Relaxed crystal structures

CuAlCr4S8 (F-43m), relaxed in r2SCAN:
{"group": "F-43m", "cell": {"a": 9.936}, "sites": [["Cu", "4a", 0, 0, 0], ["Al", "4c", 0.25, 0.25, 0.25], ["Cr", "16e", 0.6281, 0.6281, 0.6281], ["S", "16e", 0.3819, 0.3819, 0.3819], ["S", "16e", 0.8667, 0.8667, 0.8667]]}

CdMnCr4S8 (F-43m), relaxed in r2SCAN:
{"group": "F-43m", "cell": {"a": 10.188}, "sites": [["Cd", "4a", 0, 0, 0], ["Mn", "4c", 0.25, 0.25, 0.25], ["Cr", "16e", 0.6245, 0.6245, 0.6245], ["S", "16e", 0.3863, 0.3863, 0.3863], ["S", "16e", 0.8597, 0.8597, 0.8597]]}

AgInCr4S8 (F-43m), relaxed in r2SCAN:
{"group": "F-43m", "cell": {"a": 10.245}, "sites": [["Ag", "4a", 0, 0, 0], ["In", "4c", 0.25, 0.25, 0.25], ["Cr", "16e", 0.6291, 0.6291, 0.6291], ["S", "16e", 0.3891, 0.3891, 0.3891], ["S", "16e", 0.8606, 0.8606, 0.8606]]}
